Relaxed structures: Cu3Au(111) on HfO2(001) (tetragonal zirconia structure)

The metal film is strained to fit the substrate, and the learned potential PET-MAD placed it. DFT then relaxed the substrate's upper half and the film's two nearest planes, with the rest of the film rigid.

The interface (20 Au, 60 Cu, 36 Hf and 72 O atoms), relaxed in r2SCAN+rVV10:
188
Lattice="3.5686 3.5686 0 -14.2744 17.843 0 0 0 29.5045" pbc="T T F"
O -1.844 3.571 5.5
O 1.724 3.571 5.5
O -5.413 7.14 5.5
O -1.844 7.14 5.5
O -5.413 10.708 5.5
O -8.982 14.277 5.5
O -5.413 14.277 5.5
O -12.55 17.846 5.5
O -8.982 17.846 5.5
Hf -0.063 3.571 6.44
Hf 3.506 3.571 6.44
Hf -3.631 7.139 6.44
Hf -0.063 7.139 6.44
Hf -7.2 10.708 6.44
Hf -3.631 10.708 6.44
Hf -10.768 14.277 6.44
Hf -7.2 14.277 6.44
Hf -10.768 17.845 6.44
O -0.059 1.786 7.374
O -3.628 5.355 7.374
O -0.059 5.355 7.374
O -3.628 8.924 7.374
O -7.197 12.492 7.374
O -3.628 12.492 7.374
O -10.765 16.061 7.374
O -7.196 16.061 7.374
O -10.765 19.629 7.374
O -1.828 3.57 8.092
O 1.741 3.57 8.092
O -5.396 7.139 8.092
O -1.828 7.139 8.092
O -5.396 10.707 8.092
O -8.965 14.276 8.092
O -5.396 14.276 8.092
O -12.534 17.845 8.092
O -8.965 17.845 8.092
Hf 1.788 1.786 9.068
Hf -1.78 5.355 9.068
Hf 1.788 5.355 9.068
Hf -5.349 8.923 9.068
Hf -1.78 8.923 9.068
Hf -8.918 12.492 9.068
Hf -5.349 12.492 9.068
Hf -12.486 16.061 9.068
Hf -8.918 16.061 9.068
O 0 1.784 10.091
O -3.569 5.353 10.091
O 0 5.353 10.091
O -7.137 8.921 10.091
O -3.569 8.921 10.091
O -7.137 12.49 10.091
O -10.706 16.059 10.091
O -7.137 16.059 10.091
O -10.706 19.627 10.091
O -1.781 3.592 10.712
O 1.782 3.572 10.708
O -5.365 7.066 10.714
O -1.759 7.209 10.725
O -5.367 10.713 10.747
O -8.902 14.338 10.703
O -5.34 14.272 10.745
O -12.495 17.826 10.707
O -8.943 17.762 10.735
Hf -3.563 7.152 11.646
Hf -10.694 14.27 11.642
Hf 0.002 3.633 11.701
Hf 0.024 7.265 11.726
Hf -3.579 10.635 11.71
Hf -7.123 14.35 11.707
Hf -10.73 17.72 11.728
Hf -10.707 21.376 11.694
Hf -7.137 10.714 11.774
O -0.006 1.799 12.632
O -3.219 5.464 12.644
O -3.988 8.85 12.596
O -11.123 15.947 12.629
O -6.774 16.132 12.604
O -10.836 19.533 12.65
O 0.095 5.466 12.663
O -3.588 12.415 12.669
O -7.145 12.579 12.679
O 1.775 3.591 13.385
O -1.576 3.656 13.399
O -8.796 14.537 13.448
O -12.734 17.774 13.397
O -1.629 7.357 13.481
O -2.003 10.445 13.47
O -5.561 10.714 13.503
O -5.183 14.287 13.497
O -9.178 17.622 13.498
Hf 1.7 1.75 14.219
Hf 1.84 5.418 14.248
Hf -5.46 8.803 14.221
Hf -8.873 12.622 14.236
Hf -1.661 5.471 14.283
Hf -12.674 15.952 14.264
Hf -5.383 12.503 14.396
Hf -1.798 8.919 14.735
Hf -8.979 16.057 14.732
O 0.142 5.609 15.249
O -3.759 8.497 15.198
O -7.019 16.458 15.195
O -10.896 19.425 15.25
O 0 1.817 15.272
O -3.385 5.313 15.252
O -3.6 12.218 15.279
O -7.154 12.85 15.277
O -10.966 16.038 15.257
Cu -3.947 7.638 17.196
Cu -0.021 1.813 17.339
Cu -3.264 5.045 17.302
Cu -6.47 8.269 17.322
Cu -7.853 13.2 17.33
Cu -10.36 13.797 17.28
Cu -11.104 16.382 17.288
Cu 0.984 6.038 17.371
Au -7.155 10.733 17.427
Cu -11.718 18.918 17.408
Au -0.813 4.275 17.471
Au -2.136 9.39 17.49
Cu -4.663 10.116 17.543
Cu -6.062 14.998 17.55
Au -8.638 15.642 17.49
Au -13.549 17.173 17.475
Cu -9.337 18.14 17.549
Cu 1.766 3.657 17.598
Cu -1.562 6.84 17.552
Cu -5.345 12.49 17.561
Au 1.438 2.081 19.608
Cu -1.074 2.75 19.563
Cu -1.783 5.338 19.632
Cu -4.211 6.049 19.607
Au 0.022 7.116 19.597
Au -4.977 8.509 19.565
Cu -8.207 11.718 19.633
Cu -3.91 12.793 19.631
Cu -8.923 14.162 19.587
Au -11.37 14.938 19.579
Cu -12.044 17.442 19.567
Cu -10.312 19.252 19.649
Cu 3.229 3.876 19.652
Cu 0.674 4.595 19.658
Cu -2.485 7.868 19.651
Cu -3.209 10.328 19.663
Cu -5.724 11.014 19.657
Au -6.442 13.512 19.654
Cu -7.157 16.003 19.657
Cu -9.612 16.729 19.666
Cu 0.395 3.147 21.803
Cu -2.103 3.861 21.803
Au 2.18 4.932 21.803
Cu -0.318 5.646 21.803
Au -2.817 6.359 21.803
Cu -5.314 7.073 21.803
Cu -1.032 8.144 21.803
Cu -3.53 8.857 21.803
Cu -6.028 9.571 21.803
Au -4.244 11.355 21.803
Cu -6.742 12.069 21.803
Au -9.24 12.783 21.803
Cu -4.958 13.853 21.803
Cu -7.456 14.567 21.803
Cu -9.954 15.281 21.803
Cu -12.452 15.994 21.803
Cu -8.169 17.065 21.803
Au -10.667 17.779 21.803
Cu -13.165 18.492 21.803
Cu -11.381 20.277 21.803
Cu 0.038 1.72 23.948
Cu 1.823 3.504 23.948
Au -0.675 4.218 23.948
Cu -3.173 4.932 23.948
Cu 1.109 6.002 23.948
Cu -1.389 6.716 23.948
Cu -3.887 7.43 23.948
Cu -6.385 8.143 23.948
Au -2.103 9.214 23.948
Cu -4.601 9.928 23.948
Au -7.099 10.642 23.948
Cu -5.314 12.426 23.948
Cu -7.813 13.14 23.948
Cu -10.311 13.853 23.948
Cu -6.028 14.924 23.948
Au -8.526 15.638 23.948
Cu -11.024 16.351 23.948
Au -13.522 17.065 23.948
Cu -9.24 18.136 23.948
Cu -11.738 18.849 23.948

The substrate's slab alone (36 Hf and 72 O atoms), relaxed in r2SCAN+rVV10:
108
Lattice="3.5686 3.5686 0 -14.2744 17.843 0 0 0 29.5045" pbc="T T F"
O -1.844 3.571 5.5
O 1.724 3.571 5.5
O -5.413 7.14 5.5
O -1.844 7.14 5.5
O -5.413 10.708 5.5
O -8.982 14.277 5.5
O -5.413 14.277 5.5
O -12.55 17.846 5.5
O -8.982 17.846 5.5
Hf -0.063 3.571 6.439
Hf 3.506 3.571 6.439
Hf -3.631 7.139 6.439
Hf -0.063 7.139 6.439
Hf -7.2 10.708 6.439
Hf -3.631 10.708 6.439
Hf -10.768 14.277 6.439
Hf -7.2 14.277 6.439
Hf -10.768 17.845 6.439
O -0.059 1.786 7.374
O -3.628 5.355 7.374
O -0.059 5.355 7.374
O -3.628 8.924 7.374
O -7.197 12.492 7.374
O -3.628 12.492 7.374
O -10.765 16.061 7.374
O -7.196 16.061 7.374
O -10.765 19.629 7.374
O -1.828 3.57 8.092
O 1.741 3.57 8.092
O -5.396 7.139 8.092
O -1.828 7.139 8.092
O -5.396 10.707 8.092
O -8.965 14.276 8.092
O -5.396 14.276 8.092
O -12.534 17.845 8.092
O -8.965 17.845 8.092
Hf 1.788 1.786 9.068
Hf -1.78 5.355 9.068
Hf 1.788 5.355 9.068
Hf -5.349 8.923 9.068
Hf -1.78 8.923 9.068
Hf -8.918 12.492 9.068
Hf -5.349 12.492 9.068
Hf -12.486 16.061 9.068
Hf -8.918 16.061 9.068
O 0 1.784 10.091
O -3.569 5.353 10.091
O 0 5.353 10.091
O -7.137 8.921 10.091
O -3.569 8.921 10.091
O -7.137 12.49 10.091
O -10.706 16.059 10.091
O -7.137 16.059 10.091
O -10.706 19.627 10.091
O -1.785 3.568 10.707
O 1.784 3.568 10.707
O -5.354 7.136 10.707
O -1.785 7.136 10.707
O -5.354 10.705 10.707
O -8.922 14.274 10.707
O -5.354 14.274 10.707
O -12.491 17.842 10.707
O -8.922 17.842 10.707
Hf 0.002 3.564 11.695
Hf -3.566 7.133 11.695
Hf 0.002 7.132 11.695
Hf -7.135 10.701 11.695
Hf -3.566 10.701 11.695
Hf -10.703 14.27 11.695
Hf -7.135 14.27 11.695
Hf -10.704 17.838 11.695
Hf -10.704 21.407 11.695
O -0.025 1.78 12.659
O -3.594 5.348 12.659
O -0.025 5.348 12.659
O -3.594 8.917 12.659
O -7.163 12.485 12.659
O -3.594 12.485 12.659
O -10.731 16.054 12.659
O -7.163 16.054 12.659
O -10.731 19.623 12.659
O -1.825 3.564 13.403
O 1.744 3.564 13.403
O -5.393 7.132 13.403
O -1.825 7.132 13.403
O -5.393 10.701 13.403
O -8.962 14.27 13.403
O -5.393 14.269 13.403
O -12.53 17.838 13.403
O -8.962 17.838 13.403
Hf 1.733 1.779 14.329
Hf -1.835 5.348 14.329
Hf 1.733 5.348 14.329
Hf -5.404 8.916 14.329
Hf -1.835 8.916 14.329
Hf -8.973 12.485 14.329
Hf -5.404 12.485 14.329
Hf -12.541 16.054 14.329
Hf -8.973 16.054 14.329
O -0.048 1.779 15.264
O -3.616 5.348 15.264
O -0.048 5.348 15.264
O -3.616 8.917 15.264
O -7.185 12.485 15.264
O -3.617 12.485 15.264
O -10.754 16.054 15.264
O -7.185 16.054 15.264
O -10.754 19.622 15.264

The strained film alone (20 Au and 60 Cu atoms), relaxed in r2SCAN+rVV10:
80
Lattice="3.5686 3.5686 0 -14.2744 17.843 0 0 0 29.5045" pbc="T T F"
Au -0.747 4.388 17.391
Au -2.174 9.384 17.391
Au -7.17 10.812 17.391
Au -8.598 15.808 17.391
Au -13.594 17.235 17.391
Cu -0.056 1.884 17.479
Cu 1.757 3.7 17.483
Cu -3.24 5.128 17.483
Cu 1.071 6.139 17.48
Cu -1.484 6.881 17.479
Cu -3.925 7.567 17.48
Cu -6.48 8.308 17.479
Cu -4.667 10.124 17.483
Cu -5.352 12.563 17.48
Cu -7.907 13.304 17.479
Cu -10.348 13.99 17.48
Cu -6.094 15.12 17.483
Cu -11.09 16.547 17.483
Cu -9.335 18.3 17.479
Cu -11.775 18.986 17.48
Au 1.426 2.212 19.638
Cu -1.072 2.929 19.619
Cu 3.212 3.994 19.613
Cu 0.708 4.709 19.622
Cu -1.784 5.421 19.613
Cu -4.288 6.136 19.622
Au -0.002 7.208 19.638
Cu -2.5 7.925 19.618
Au -4.998 8.635 19.638
Cu -3.212 10.417 19.613
Cu -5.715 11.132 19.622
Cu -8.208 11.845 19.613
Cu -3.927 12.921 19.618
Au -6.425 13.631 19.638
Cu -8.923 14.349 19.619
Au -11.421 15.059 19.638
Cu -7.143 16.128 19.622
Cu -9.635 16.841 19.613
Cu -12.139 17.556 19.622
Cu -10.351 19.345 19.619
Cu 0.389 3.259 21.798
Cu -2.109 3.972 21.798
Au 2.173 5.043 21.798
Cu -0.325 5.757 21.798
Au -2.823 6.47 21.798
Cu -5.321 7.184 21.798
Cu -1.039 8.255 21.798
Cu -3.537 8.968 21.798
Cu -6.035 9.682 21.798
Au -4.25 11.466 21.798
Cu -6.748 12.18 21.798
Au -9.246 12.894 21.798
Cu -4.964 13.964 21.798
Cu -7.462 14.678 21.798
Cu -9.96 15.392 21.798
Cu -12.458 16.106 21.798
Cu -8.176 17.176 21.798
Au -10.674 17.89 21.798
Cu -13.172 18.604 21.798
Cu -11.388 20.388 21.798
Cu 0.032 1.831 23.944
Cu 1.816 3.616 23.944
Au -0.682 4.329 23.944
Cu -3.18 5.043 23.944
Cu 1.103 6.114 23.944
Cu -1.395 6.827 23.944
Cu -3.893 7.541 23.944
Cu -6.392 8.255 23.944
Au -2.109 9.325 23.944
Cu -4.607 10.039 23.944
Au -7.105 10.753 23.944
Cu -5.321 12.537 23.944
Cu -7.819 13.251 23.944
Cu -10.317 13.964 23.944
Cu -6.035 15.035 23.944
Au -8.533 15.749 23.944
Cu -11.031 16.462 23.944
Au -13.529 17.176 23.944
Cu -9.246 18.247 23.944
Cu -11.744 18.96 23.944
